Relaxed structures from a DFT study of an adlayer of SiF on Si-terminated tetragonal WSi2(112)

They can include metastable forms and reference structures, such as a clean host or a free molecule. Learned potentials proposed many of the starting structures, and made any amorphous part.

A slab (FSi61W24), relaxed in rev-vdW-DF2 with the first 48 atoms held:
86
Lattice="12.8777 0 0 -3.2607 9.6582 0 0 0 25" pbc="T T F"
Si 3.079 3.092 6
Si 9.518 3.092 6
Si -0.154 6.311 6
Si 6.285 6.311 6
Si 3.051 9.531 6
Si 9.49 9.531 6
Si 5.51 2.3 6.67
Si 11.949 2.3 6.67
Si 2.276 5.519 6.67
Si 8.715 5.519 6.67
Si -0.957 8.739 6.67
Si 5.482 8.739 6.67
W 1.479 1.485 7.322
W 7.918 1.485 7.322
W 4.685 4.705 7.322
W 11.124 4.705 7.322
W 1.451 7.924 7.322
W 7.89 7.924 7.322
Si 3.887 0.671 7.973
Si 10.326 0.671 7.973
Si 0.654 3.89 7.973
Si 7.093 3.89 7.973
Si 3.86 7.109 7.973
Si 10.299 7.109 7.973
Si 3.085 3.098 8.643
Si 9.524 3.098 8.643
Si -0.148 6.317 8.643
Si 6.29 6.317 8.643
Si 3.057 9.537 8.643
Si 9.496 9.537 8.643
W 5.493 2.283 9.294
W 11.932 2.283 9.294
W 2.26 5.503 9.294
W 8.699 5.503 9.294
W -0.973 8.722 9.294
W 5.465 8.722 9.294
Si 1.462 1.468 9.946
Si 7.901 1.468 9.946
Si 4.668 4.688 9.946
Si 11.107 4.688 9.946
Si 1.435 7.907 9.946
Si 7.874 7.907 9.946
Si 3.893 0.676 10.616
Si 10.332 0.676 10.616
Si 0.66 3.896 10.616
Si 7.099 3.896 10.616
Si 3.866 7.115 10.616
Si 10.304 7.115 10.616
W 3.077 3.083 11.306
W 9.518 3.099 11.292
W -0.158 6.303 11.283
W 6.278 6.31 11.283
W 3.04 9.531 11.283
W 9.499 9.531 11.29
Si 5.498 2.302 11.895
Si 11.937 2.286 11.932
Si 2.259 5.523 11.899
Si 8.719 5.514 11.886
Si -0.959 8.716 11.896
Si 5.473 8.739 11.879
Si 1.503 1.433 12.517
Si 7.88 1.444 12.731
Si 4.696 4.707 12.715
Si 11.105 4.699 12.731
Si 1.437 7.881 12.75
Si 7.85 7.897 12.73
W 3.913 0.704 13.189
W 10.34 0.691 13.17
W 0.711 3.884 13.191
W 7.118 3.939 13.187
W 10.338 7.15 13.199
W 3.893 7.168 13.182
Si 3.13 3.075 13.915
Si 9.395 3.063 13.89
Si -0.13 6.22 13.918
Si 6.251 6.311 13.908
Si 3.036 9.499 13.908
Si 9.43 9.511 13.922
Si 5.748 2.213 14.421
Si 2.573 5.428 14.415
Si 8.641 5.748 14.397
Si -0.622 8.55 14.402
Si 5.579 8.781 14.395
Si 11.629 2.616 14.51
Si 0.971 1.891 14.88
F 1.525 1.731 16.394

A slab (F4Si64W24), relaxed in rev-vdW-DF2 with the first 48 atoms held:
92
Lattice="12.8777 0 0 -3.2607 9.6582 0 0 0 25" pbc="T T F"
Si 3.079 3.092 6
Si 9.518 3.092 6
Si -0.154 6.311 6
Si 6.285 6.311 6
Si 3.051 9.531 6
Si 9.49 9.531 6
Si 5.51 2.3 6.67
Si 11.949 2.3 6.67
Si 2.276 5.519 6.67
Si 8.715 5.519 6.67
Si -0.957 8.739 6.67
Si 5.482 8.739 6.67
W 1.479 1.485 7.322
W 7.918 1.485 7.322
W 4.685 4.705 7.322
W 11.124 4.705 7.322
W 1.451 7.924 7.322
W 7.89 7.924 7.322
Si 3.887 0.671 7.973
Si 10.326 0.671 7.973
Si 0.654 3.89 7.973
Si 7.093 3.89 7.973
Si 3.86 7.109 7.973
Si 10.299 7.109 7.973
Si 3.085 3.098 8.643
Si 9.524 3.098 8.643
Si -0.148 6.317 8.643
Si 6.29 6.317 8.643
Si 3.057 9.537 8.643
Si 9.496 9.537 8.643
W 5.493 2.283 9.294
W 11.932 2.283 9.294
W 2.26 5.503 9.294
W 8.699 5.503 9.294
W -0.973 8.722 9.294
W 5.465 8.722 9.294
Si 1.462 1.468 9.946
Si 7.901 1.468 9.946
Si 4.668 4.688 9.946
Si 11.107 4.688 9.946
Si 1.435 7.907 9.946
Si 7.874 7.907 9.946
Si 3.893 0.676 10.616
Si 10.332 0.676 10.616
Si 0.66 3.896 10.616
Si 7.099 3.896 10.616
Si 3.866 7.115 10.616
Si 10.304 7.115 10.616
W 3.071 3.097 11.3
W 9.527 3.094 11.322
W -0.154 6.309 11.319
W 6.283 6.318 11.309
W 3.054 9.544 11.287
W 9.495 9.513 11.299
Si 11.938 2.271 11.94
Si 2.289 5.496 11.914
Si 8.705 5.487 11.898
Si -0.962 8.729 11.89
Si 5.477 8.749 11.906
Si 5.475 2.29 12.025
Si 11.117 4.727 12.533
Si 7.895 1.451 12.634
Si 1.445 1.442 12.676
Si 4.658 4.679 12.701
Si 1.448 7.909 12.653
Si 7.859 7.919 12.66
W 3.855 0.638 13.144
W 3.88 7.171 13.147
W 10.358 0.677 13.185
W 0.677 3.918 13.178
W 7.159 3.962 13.247
W 10.355 7.123 13.208
Si 2.999 2.927 13.891
Si -0.082 6.303 13.933
Si 6.238 6.305 13.909
Si 9.425 9.374 13.931
Si 2.912 9.498 13.894
Si 9.544 3.064 13.95
Si 8.592 5.854 14.383
Si -0.783 8.7 14.427
Si -0.441 1.955 14.509
Si 2.352 5.734 14.527
Si 5.542 8.615 14.481
Si -1.292 4.082 14.914
Si 6.958 1.843 15.036
Si 9.143 1.011 15.481
Si 6.055 3.945 15.569
Si 3.699 4.206 15.766
F -1.415 4.723 16.393
F 6.88 4.594 16.822
F 9.928 1.202 16.882
F 3.102 3.499 17.096

A slab (F4Si64W24), relaxed in rev-vdW-DF2 with the first 48 atoms held:
92
Lattice="12.8777 0 0 -3.2607 9.6582 0 0 0 25" pbc="T T F"
Si 3.079 3.092 6
Si 9.518 3.092 6
Si -0.154 6.311 6
Si 6.285 6.311 6
Si 3.051 9.531 6
Si 9.49 9.531 6
Si 5.51 2.3 6.67
Si 11.949 2.3 6.67
Si 2.276 5.519 6.67
Si 8.715 5.519 6.67
Si -0.957 8.739 6.67
Si 5.482 8.739 6.67
W 1.479 1.485 7.322
W 7.918 1.485 7.322
W 4.685 4.705 7.322
W 11.124 4.705 7.322
W 1.451 7.924 7.322
W 7.89 7.924 7.322
Si 3.887 0.671 7.973
Si 10.326 0.671 7.973
Si 0.654 3.89 7.973
Si 7.093 3.89 7.973
Si 3.86 7.109 7.973
Si 10.299 7.109 7.973
Si 3.085 3.098 8.643
Si 9.524 3.098 8.643
Si -0.148 6.317 8.643
Si 6.29 6.317 8.643
Si 3.057 9.537 8.643
Si 9.496 9.537 8.643
W 5.493 2.283 9.294
W 11.932 2.283 9.294
W 2.26 5.503 9.294
W 8.699 5.503 9.294
W -0.973 8.722 9.294
W 5.465 8.722 9.294
Si 1.462 1.468 9.946
Si 7.901 1.468 9.946
Si 4.668 4.688 9.946
Si 11.107 4.688 9.946
Si 1.435 7.907 9.946
Si 7.874 7.907 9.946
Si 3.893 0.676 10.616
Si 10.332 0.676 10.616
Si 0.66 3.896 10.616
Si 7.099 3.896 10.616
Si 3.866 7.115 10.616
Si 10.304 7.115 10.616
W 3.071 3.075 11.241
W 9.517 3.089 11.296
W -0.16 6.303 11.285
W 6.296 6.303 11.327
W 3.043 9.54 11.272
W 9.487 9.526 11.279
Si 11.939 2.302 11.886
Si 2.279 5.501 11.894
Si 8.713 5.521 11.898
Si -0.973 8.74 11.855
Si 5.479 8.731 11.936
Si 5.494 2.288 11.973
Si 7.897 1.455 12.604
Si 1.458 1.421 12.709
Si 4.656 4.656 12.707
Si 11.159 4.688 12.721
Si 1.438 7.842 12.732
Si 7.884 7.917 12.768
W 3.872 7.12 13.142
W 3.889 0.68 13.21
W 10.341 0.727 13.205
W 0.717 3.921 13.201
W 7.174 3.928 13.213
W 10.333 7.158 13.183
Si 3.032 2.998 13.796
Si 9.575 3.054 13.887
Si -0.113 6.214 13.933
Si 6.262 6.317 13.908
Si 2.975 9.424 13.857
Si 9.463 9.442 13.928
Si -0.658 8.535 14.303
Si -0.522 2.113 14.364
Si 9.131 5.361 14.383
Si 5.616 8.522 14.546
Si 2.763 5.278 14.617
Si 6.935 1.918 14.954
Si 9.07 0.958 15.51
Si 4.532 1.644 15.55
Si 6.145 4.374 15.47
Si 3.949 3.92 16.21
F 7.116 4.701 16.741
F 4.396 0.609 16.801
F 9.88 1.202 16.89
F 3.834 4.188 17.807

A slab (F4Si64W24), relaxed in rev-vdW-DF2 with the first 48 atoms held:
92
Lattice="12.8777 0 0 -3.2607 9.6582 0 0 0 25" pbc="T T F"
Si 3.079 3.092 6
Si 9.518 3.092 6
Si -0.154 6.311 6
Si 6.285 6.311 6
Si 3.051 9.531 6
Si 9.49 9.531 6
Si 5.51 2.3 6.67
Si 11.949 2.3 6.67
Si 2.276 5.519 6.67
Si 8.715 5.519 6.67
Si -0.957 8.739 6.67
Si 5.482 8.739 6.67
W 1.479 1.485 7.322
W 7.918 1.485 7.322
W 4.685 4.705 7.322
W 11.124 4.705 7.322
W 1.451 7.924 7.322
W 7.89 7.924 7.322
Si 3.887 0.671 7.973
Si 10.326 0.671 7.973
Si 0.654 3.89 7.973
Si 7.093 3.89 7.973
Si 3.86 7.109 7.973
Si 10.299 7.109 7.973
Si 3.085 3.098 8.643
Si 9.524 3.098 8.643
Si -0.148 6.317 8.643
Si 6.29 6.317 8.643
Si 3.057 9.537 8.643
Si 9.496 9.537 8.643
W 5.493 2.283 9.294
W 11.932 2.283 9.294
W 2.26 5.503 9.294
W 8.699 5.503 9.294
W -0.973 8.722 9.294
W 5.465 8.722 9.294
Si 1.462 1.468 9.946
Si 7.901 1.468 9.946
Si 4.668 4.688 9.946
Si 11.107 4.688 9.946
Si 1.435 7.907 9.946
Si 7.874 7.907 9.946
Si 3.893 0.676 10.616
Si 10.332 0.676 10.616
Si 0.66 3.896 10.616
Si 7.099 3.896 10.616
Si 3.866 7.115 10.616
Si 10.304 7.115 10.616
W 3.082 3.097 11.31
W 9.515 3.082 11.287
W -0.163 6.319 11.295
W 6.294 6.29 11.303
W 3.045 9.546 11.319
W 9.49 9.524 11.276
Si 5.5 2.288 11.915
Si 11.941 2.289 11.877
Si 2.273 5.505 11.898
Si 8.694 5.52 11.883
Si -0.97 8.745 11.909
Si 5.491 8.738 11.878
Si 4.671 4.717 12.649
Si 1.447 1.416 12.727
Si 7.894 1.465 12.719
Si 11.128 4.644 12.708
Si 1.416 7.917 12.666
Si 7.895 7.889 12.768
W 3.87 7.153 13.118
W 3.903 0.732 13.209
W 10.358 0.695 13.181
W 0.688 3.914 13.187
W 7.139 3.89 13.213
W 10.333 7.141 13.184
Si 2.986 3.016 13.915
Si 9.51 2.979 13.921
Si -0.159 6.212 13.9
Si 6.233 6.39 13.925
Si 9.487 9.456 13.909
Si 2.936 9.32 14.052
Si 9.155 5.31 14.345
Si -0.625 2.146 14.371
Si 5.559 8.745 14.36
Si 5.659 2.289 14.51
Si 2.3 5.692 14.501
Si -0.75 8.441 14.493
Si 6.128 4.575 15.462
Si 3.492 0.392 15.741
Si 3.809 4.402 15.771
Si 5.775 0.61 16.153
F 2.471 1.253 16.662
F 7.002 4.668 16.825
F 3.428 3.83 17.233
F 6.644 0.515 17.512

A slab (F6Si66W24), relaxed in rev-vdW-DF2 with the first 48 atoms held:
96
Lattice="12.8777 0 0 -3.2607 9.6582 0 0 0 25" pbc="T T F"
Si 3.079 3.092 6
Si 9.518 3.092 6
Si -0.154 6.311 6
Si 6.285 6.311 6
Si 3.051 9.531 6
Si 9.49 9.531 6
Si 5.51 2.3 6.67
Si 11.949 2.3 6.67
Si 2.276 5.519 6.67
Si 8.715 5.519 6.67
Si -0.957 8.739 6.67
Si 5.482 8.739 6.67
W 1.479 1.485 7.322
W 7.918 1.485 7.322
W 4.685 4.705 7.322
W 11.124 4.705 7.322
W 1.451 7.924 7.322
W 7.89 7.924 7.322
Si 3.887 0.671 7.973
Si 10.326 0.671 7.973
Si 0.654 3.89 7.973
Si 7.093 3.89 7.973
Si 3.86 7.109 7.973
Si 10.299 7.109 7.973
Si 3.085 3.098 8.643
Si 9.524 3.098 8.643
Si -0.148 6.317 8.643
Si 6.29 6.317 8.643
Si 3.057 9.537 8.643
Si 9.496 9.537 8.643
W 5.493 2.283 9.294
W 11.932 2.283 9.294
W 2.26 5.503 9.294
W 8.699 5.503 9.294
W -0.973 8.722 9.294
W 5.465 8.722 9.294
Si 1.462 1.468 9.946
Si 7.901 1.468 9.946
Si 4.668 4.688 9.946
Si 11.107 4.688 9.946
Si 1.435 7.907 9.946
Si 7.874 7.907 9.946
Si 3.893 0.676 10.616
Si 10.332 0.676 10.616
Si 0.66 3.896 10.616
Si 7.099 3.896 10.616
Si 3.866 7.115 10.616
Si 10.304 7.115 10.616
W 3.08 3.075 11.259
W 9.518 3.092 11.325
W -0.16 6.317 11.299
W 6.287 6.31 11.32
W 3.047 9.537 11.281
W 9.486 9.524 11.322
Si 11.924 2.295 11.908
Si 2.277 5.512 11.908
Si -0.952 8.703 11.86
Si 5.456 8.736 11.92
Si 5.481 2.296 11.976
Si 8.696 5.491 11.954
Si 7.892 1.44 12.607
Si 11.141 4.694 12.639
Si 1.457 1.489 12.657
Si 4.619 4.65 12.673
Si 1.424 7.901 12.718
Si 7.881 7.927 12.679
W 0.672 3.889 13.121
W 3.894 0.688 13.205
W 10.359 0.718 13.215
W 3.874 7.133 13.181
W 10.322 7.143 13.227
W 7.123 3.904 13.267
Si 3.015 3.105 13.857
Si 9.504 3.074 13.925
Si -0.204 6.273 13.909
Si 6.234 6.255 13.899
Si 2.981 9.45 13.887
Si 9.4 9.513 13.972
Si -1.116 9.072 14.299
Si -0.689 2.298 14.513
Si 2.026 5.639 14.506
Si 5.676 8.487 14.465
Si 8.555 5.692 14.556
Si 7.213 1.849 15.014
Si 4.798 1.806 15.323
Si 5.571 4.062 15.449
Si 4.044 5.913 15.54
Si 9.233 0.768 15.556
Si 10.605 6.104 15.556
Si 10.891 3.8 15.833
F 4.207 1.216 16.713
F 6.449 4.229 16.827
F 4.143 6.845 16.863
F -2.093 7.03 16.868
F 10.034 0.805 16.953
F 10.236 3.456 17.271

A slab (F6Si66W24), relaxed in rev-vdW-DF2 with the first 48 atoms held:
96
Lattice="12.8777 0 0 -3.2607 9.6582 0 0 0 25" pbc="T T F"
Si 3.079 3.092 6
Si 9.518 3.092 6
Si -0.154 6.311 6
Si 6.285 6.311 6
Si 3.051 9.531 6
Si 9.49 9.531 6
Si 5.51 2.3 6.67
Si 11.949 2.3 6.67
Si 2.276 5.519 6.67
Si 8.715 5.519 6.67
Si -0.957 8.739 6.67
Si 5.482 8.739 6.67
W 1.479 1.485 7.322
W 7.918 1.485 7.322
W 4.685 4.705 7.322
W 11.124 4.705 7.322
W 1.451 7.924 7.322
W 7.89 7.924 7.322
Si 3.887 0.671 7.973
Si 10.326 0.671 7.973
Si 0.654 3.89 7.973
Si 7.093 3.89 7.973
Si 3.86 7.109 7.973
Si 10.299 7.109 7.973
Si 3.085 3.098 8.643
Si 9.524 3.098 8.643
Si -0.148 6.317 8.643
Si 6.29 6.317 8.643
Si 3.057 9.537 8.643
Si 9.496 9.537 8.643
W 5.493 2.283 9.294
W 11.932 2.283 9.294
W 2.26 5.503 9.294
W 8.699 5.503 9.294
W -0.973 8.722 9.294
W 5.465 8.722 9.294
Si 1.462 1.468 9.946
Si 7.901 1.468 9.946
Si 4.668 4.688 9.946
Si 11.107 4.688 9.946
Si 1.435 7.907 9.946
Si 7.874 7.907 9.946
Si 3.893 0.676 10.616
Si 10.332 0.676 10.616
Si 0.66 3.896 10.616
Si 7.099 3.896 10.616
Si 3.866 7.115 10.616
Si 10.304 7.115 10.616
W 3.072 3.076 11.249
W 9.522 3.091 11.323
W -0.152 6.3 11.28
W 6.297 6.305 11.342
W 3.043 9.54 11.277
W 9.483 9.541 11.289
Si 11.939 2.298 11.942
Si 2.269 5.504 11.897
Si 8.731 5.487 11.92
Si -0.96 8.742 11.862
Si 5.462 8.724 11.929
Si 5.482 2.281 11.981
Si 7.884 1.446 12.586
Si 1.433 1.445 12.73
Si 4.657 4.651 12.692
Si 11.138 4.713 12.671
Si 1.44 7.856 12.732
Si 7.889 7.941 12.653
W 3.873 0.673 13.22
W 10.322 0.689 13.202
W 0.712 3.941 13.215
W 7.154 3.917 13.214
W 3.883 7.124 13.158
W 10.337 7.146 13.153
Si 3.013 2.997 13.807
Si 9.482 3.034 13.935
Si -0.112 6.269 13.899
Si 6.339 6.322 13.931
Si 2.963 9.435 13.859
Si 9.452 9.4 13.92
Si -0.774 8.588 14.331
Si -0.616 1.97 14.494
Si 8.757 5.75 14.497
Si 5.544 8.557 14.517
Si 2.799 5.294 14.599
Si 6.927 1.906 14.963
Si 9.069 0.941 15.527
Si -0.343 4.02 15.548
Si 6.024 4.269 15.455
Si 4.465 1.633 15.567
Si 10.23 4.435 15.807
Si 3.84 3.898 16.244
F 6.957 4.625 16.748
F 4.369 0.601 16.822
F 9.889 1.073 16.91
F 0.533 4.168 16.903
F 9.74 3.905 17.25
F 3.782 4.188 17.835

A slab (F6Si66W24), relaxed in rev-vdW-DF2 with the first 48 atoms held:
96
Lattice="12.8777 0 0 -3.2607 9.6582 0 0 0 25" pbc="T T F"
Si 3.079 3.092 6
Si 9.518 3.092 6
Si -0.154 6.311 6
Si 6.285 6.311 6
Si 3.051 9.531 6
Si 9.49 9.531 6
Si 5.51 2.3 6.67
Si 11.949 2.3 6.67
Si 2.276 5.519 6.67
Si 8.715 5.519 6.67
Si -0.957 8.739 6.67
Si 5.482 8.739 6.67
W 1.479 1.485 7.322
W 7.918 1.485 7.322
W 4.685 4.705 7.322
W 11.124 4.705 7.322
W 1.451 7.924 7.322
W 7.89 7.924 7.322
Si 3.887 0.671 7.973
Si 10.326 0.671 7.973
Si 0.654 3.89 7.973
Si 7.093 3.89 7.973
Si 3.86 7.109 7.973
Si 10.299 7.109 7.973
Si 3.085 3.098 8.643
Si 9.524 3.098 8.643
Si -0.148 6.317 8.643
Si 6.29 6.317 8.643
Si 3.057 9.537 8.643
Si 9.496 9.537 8.643
W 5.493 2.283 9.294
W 11.932 2.283 9.294
W 2.26 5.503 9.294
W 8.699 5.503 9.294
W -0.973 8.722 9.294
W 5.465 8.722 9.294
Si 1.462 1.468 9.946
Si 7.901 1.468 9.946
Si 4.668 4.688 9.946
Si 11.107 4.688 9.946
Si 1.435 7.907 9.946
Si 7.874 7.907 9.946
Si 3.893 0.676 10.616
Si 10.332 0.676 10.616
Si 0.66 3.896 10.616
Si 7.099 3.896 10.616
Si 3.866 7.115 10.616
Si 10.304 7.115 10.616
W 3.086 3.076 11.24
W 9.534 3.091 11.275
W -0.161 6.329 11.284
W 6.3 6.321 11.312
W 3.038 9.542 11.291
W 9.488 9.515 11.253
Si 5.481 2.303 11.888
Si 11.943 2.289 11.902
Si 2.273 5.498 11.909
Si 8.714 5.514 11.941
Si 5.483 8.73 11.881
Si -0.974 8.738 11.966
Si 1.424 1.441 12.732
Si 7.886 1.466 12.713
Si 4.671 4.678 12.732
Si 11.14 4.675 12.685
Si 1.469 7.9 12.652
Si 7.876 7.877 12.71
W 0.687 3.904 13.142
W 7.11 3.883 13.109
W 10.344 0.694 13.203
W 3.87 7.143 13.178
W 10.325 7.132 13.237
W 3.895 0.736 13.276
Si 3.032 3.09 13.77
Si 9.376 9.479 13.826
Si 9.49 3.011 13.894
Si -0.173 6.159 13.921
Si 6.169 6.255 13.922
Si 3.01 9.456 13.919
Si 5.851 2.14 14.415
Si 5.477 8.815 14.354
Si 9.058 5.301 14.497
Si -0.443 8.424 14.517
Si -0.515 2.118 14.601
Si 2.603 5.35 14.605
Si 2.964 1.449 15.721
Si -2.45 8.174 15.688
Si 7.204 5.481 15.898
Si 0.674 0.859 16.226
Si 5.808 3.594 16.328
Si 3.392 3.87 16.317
F 3.901 0.78 16.89
F 10.232 7.188 16.961
F 7.097 6.565 17.101
F 6.266 2.895 17.716
F 0.391 1.122 17.799
F 2.911 4.148 17.842

A slab (F8Si68W24), relaxed in rev-vdW-DF2 with the first 48 atoms held:
100
Lattice="12.8777 0 0 -3.2607 9.6582 0 0 0 25" pbc="T T F"
Si 3.079 3.092 6
Si 9.518 3.092 6
Si -0.154 6.311 6
Si 6.285 6.311 6
Si 3.051 9.531 6
Si 9.49 9.531 6
Si 5.51 2.3 6.67
Si 11.949 2.3 6.67
Si 2.276 5.519 6.67
Si 8.715 5.519 6.67
Si -0.957 8.739 6.67
Si 5.482 8.739 6.67
W 1.479 1.485 7.322
W 7.918 1.485 7.322
W 4.685 4.705 7.322
W 11.124 4.705 7.322
W 1.451 7.924 7.322
W 7.89 7.924 7.322
Si 3.887 0.671 7.973
Si 10.326 0.671 7.973
Si 0.654 3.89 7.973
Si 7.093 3.89 7.973
Si 3.86 7.109 7.973
Si 10.299 7.109 7.973
Si 3.085 3.098 8.643
Si 9.524 3.098 8.643
Si -0.148 6.317 8.643
Si 6.29 6.317 8.643
Si 3.057 9.537 8.643
Si 9.496 9.537 8.643
W 5.493 2.283 9.294
W 11.932 2.283 9.294
W 2.26 5.503 9.294
W 8.699 5.503 9.294
W -0.973 8.722 9.294
W 5.465 8.722 9.294
Si 1.462 1.468 9.946
Si 7.901 1.468 9.946
Si 4.668 4.688 9.946
Si 11.107 4.688 9.946
Si 1.435 7.907 9.946
Si 7.874 7.907 9.946
Si 3.893 0.676 10.616
Si 10.332 0.676 10.616
Si 0.66 3.896 10.616
Si 7.099 3.896 10.616
Si 3.866 7.115 10.616
Si 10.304 7.115 10.616
W 9.481 9.519 11.214
W 3.075 3.073 11.282
W 9.518 3.093 11.334
W -0.157 6.326 11.316
W 6.285 6.314 11.319
W 3.052 9.528 11.294
Si 2.271 5.493 11.929
Si -1.017 8.732 11.921
Si 11.954 2.243 11.985
Si 5.487 2.284 12.005
Si 8.692 5.494 11.968
Si 5.471 8.734 11.95
Si 1.478 7.896 12.516
Si 7.91 7.961 12.509
Si 7.932 1.451 12.596
Si 11.119 4.707 12.641
Si 1.43 1.466 12.677
Si 4.637 4.66 12.658
W 3.926 0.661 13.228
W 10.373 0.699 13.237
W 0.671 3.915 13.164
W 3.856 7.138 13.198
W 10.268 7.173 13.23
W 7.119 3.899 13.281
Si 3.032 3.085 13.839
Si 9.522 3.07 13.928
Si -0.236 6.3 13.946
Si 6.246 6.271 13.899
Si 3.051 9.483 13.852
Si 2.235 5.358 14.534
Si 5.64 8.462 14.535
Si 8.894 9.007 14.476
Si -1.502 9.341 14.471
Si 8.578 5.609 14.576
Si -0.532 2.358 14.82
Si 0.697 8.383 14.85
Si 7.149 1.831 15.014
Si 4.712 1.924 15.371
Si 9.205 0.797 15.55
Si 5.648 4.098 15.479
Si 4.138 5.969 15.58
Si 10.615 6.172 15.552
Si 10.854 3.875 15.825
Si 0.33 0.579 16.149
F 1.367 8.242 16.311
F 3.975 1.458 16.742
F 6.54 4.244 16.846
F 4.18 6.865 16.923
F -2.145 7.067 16.892
F 9.999 0.845 16.952
F 10.098 3.519 17.214
F 0.643 0.63 17.722

A slab (F8Si68W24), relaxed in rev-vdW-DF2 with the first 48 atoms held:
100
Lattice="12.8777 0 0 -3.2607 9.6582 0 0 0 25" pbc="T T F"
Si 3.079 3.092 6
Si 9.518 3.092 6
Si -0.154 6.311 6
Si 6.285 6.311 6
Si 3.051 9.531 6
Si 9.49 9.531 6
Si 5.51 2.3 6.67
Si 11.949 2.3 6.67
Si 2.276 5.519 6.67
Si 8.715 5.519 6.67
Si -0.957 8.739 6.67
Si 5.482 8.739 6.67
W 1.479 1.485 7.322
W 7.918 1.485 7.322
W 4.685 4.705 7.322
W 11.124 4.705 7.322
W 1.451 7.924 7.322
W 7.89 7.924 7.322
Si 3.887 0.671 7.973
Si 10.326 0.671 7.973
Si 0.654 3.89 7.973
Si 7.093 3.89 7.973
Si 3.86 7.109 7.973
Si 10.299 7.109 7.973
Si 3.085 3.098 8.643
Si 9.524 3.098 8.643
Si -0.148 6.317 8.643
Si 6.29 6.317 8.643
Si 3.057 9.537 8.643
Si 9.496 9.537 8.643
W 5.493 2.283 9.294
W 11.932 2.283 9.294
W 2.26 5.503 9.294
W 8.699 5.503 9.294
W -0.973 8.722 9.294
W 5.465 8.722 9.294
Si 1.462 1.468 9.946
Si 7.901 1.468 9.946
Si 4.668 4.688 9.946
Si 11.107 4.688 9.946
Si 1.435 7.907 9.946
Si 7.874 7.907 9.946
Si 3.893 0.676 10.616
Si 10.332 0.676 10.616
Si 0.66 3.896 10.616
Si 7.099 3.896 10.616
Si 3.866 7.115 10.616
Si 10.304 7.115 10.616
W 3.071 3.081 11.27
W 9.509 3.081 11.27
W -0.15 6.311 11.287
W 6.289 6.311 11.287
W 3.057 9.537 11.335
W 9.496 9.537 11.335
Si 5.496 2.281 11.938
Si 11.935 2.281 11.938
Si 2.266 5.505 11.905
Si 8.705 5.505 11.905
Si -0.967 8.736 11.948
Si 5.472 8.736 11.948
Si 4.631 4.674 12.635
Si 11.07 4.674 12.635
Si 1.465 1.483 12.686
Si 7.904 1.483 12.686
Si 1.456 7.906 12.678
Si 7.895 7.906 12.678
W 0.641 3.909 13.203
W 7.08 3.909 13.203
W 3.891 7.11 13.182
W 10.33 7.11 13.182
W 3.933 0.74 13.264
W 10.372 0.74 13.264
Si 3.039 3.062 13.859
Si 9.478 3.062 13.859
Si -0.144 6.236 13.857
Si 6.294 6.236 13.857
Si 2.978 9.343 13.974
Si 9.416 9.343 13.974
Si 2.337 5.324 14.507
Si 8.777 5.324 14.507
Si -0.682 8.413 14.501
Si 5.756 8.413 14.501
Si 5.605 2.313 14.672
Si 12.044 2.313 14.673
Si 2.959 0.733 15.613
Si 9.398 0.733 15.613
Si -0.734 4.391 15.607
Si 5.705 4.391 15.607
Si 4.11 6.169 15.591
Si 10.549 6.169 15.591
Si 0.667 0.988 15.845
Si 7.106 0.988 15.845
F 0.258 4.489 16.89
F 6.697 4.489 16.89
F 3.792 0.846 16.989
F 10.231 0.846 16.989
F 4.066 6.985 16.977
F 10.506 6.985 16.977
F 0.159 0.306 17.215
F 6.598 0.306 17.215

A slab (F8Si68W24), relaxed in rev-vdW-DF2 with the first 48 atoms held:
100
Lattice="12.8777 0 0 -3.2607 9.6582 0 0 0 25" pbc="T T F"
Si 3.079 3.092 6
Si 9.518 3.092 6
Si -0.154 6.311 6
Si 6.285 6.311 6
Si 3.051 9.531 6
Si 9.49 9.531 6
Si 5.51 2.3 6.67
Si 11.949 2.3 6.67
Si 2.276 5.519 6.67
Si 8.715 5.519 6.67
Si -0.957 8.739 6.67
Si 5.482 8.739 6.67
W 1.479 1.485 7.322
W 7.918 1.485 7.322
W 4.685 4.705 7.322
W 11.124 4.705 7.322
W 1.451 7.924 7.322
W 7.89 7.924 7.322
Si 3.887 0.671 7.973
Si 10.326 0.671 7.973
Si 0.654 3.89 7.973
Si 7.093 3.89 7.973
Si 3.86 7.109 7.973
Si 10.299 7.109 7.973
Si 3.085 3.098 8.643
Si 9.524 3.098 8.643
Si -0.148 6.317 8.643
Si 6.29 6.317 8.643
Si 3.057 9.537 8.643
Si 9.496 9.537 8.643
W 5.493 2.283 9.294
W 11.932 2.283 9.294
W 2.26 5.503 9.294
W 8.699 5.503 9.294
W -0.973 8.722 9.294
W 5.465 8.722 9.294
Si 1.462 1.468 9.946
Si 7.901 1.468 9.946
Si 4.668 4.688 9.946
Si 11.107 4.688 9.946
Si 1.435 7.907 9.946
Si 7.874 7.907 9.946
Si 3.893 0.676 10.616
Si 10.332 0.676 10.616
Si 0.66 3.896 10.616
Si 7.099 3.896 10.616
Si 3.866 7.115 10.616
Si 10.304 7.115 10.616
W 3.084 3.076 11.278
W 9.51 3.097 11.327
W -0.154 6.321 11.303
W 6.285 6.308 11.307
W 3.05 9.521 11.289
W 9.488 9.531 11.316
Si 2.283 5.495 11.926
Si 5.467 8.732 11.923
Si 5.481 2.279 12.005
Si 11.928 2.287 11.962
Si 8.7 5.495 11.951
Si -0.983 8.721 11.956
Si 1.48 7.885 12.529
Si 7.908 1.454 12.586
Si 11.124 4.704 12.624
Si 1.462 1.476 12.676
Si 4.638 4.648 12.654
Si 7.866 7.912 12.652
W 0.674 3.918 13.131
W 3.923 0.652 13.224
W 10.335 0.701 13.192
W 3.882 7.124 13.198
W 10.297 7.169 13.221
W 7.128 3.906 13.274
Si 3.034 3.038 13.863
Si 9.513 3.06 13.922
Si -0.22 6.262 13.939
Si 6.238 6.251 13.879
Si 3.065 9.467 13.853
Si 9.309 9.484 13.925
Si 2.259 5.3 14.542
Si 8.573 5.684 14.541
Si 5.715 8.469 14.486
Si -1.273 9.179 14.668
Si -0.481 2.38 14.778
Si 0.815 8.287 14.899
Si 7.195 1.819 15.004
Si 4.774 1.885 15.361
Si 9.243 0.77 15.546
Si 5.658 4.08 15.48
Si 10.618 6.146 15.547
Si 4.15 5.959 15.583
Si 10.852 3.841 15.8
Si 1.002 1.1 16.12
F 1.616 8.149 16.295
F 4.178 1.345 16.776
F 6.561 4.229 16.84
F 10.05 0.831 16.935
F 4.216 6.842 16.93
F -2.133 7.007 16.906
F 10.126 3.478 17.201
F 0.27 0.401 17.38
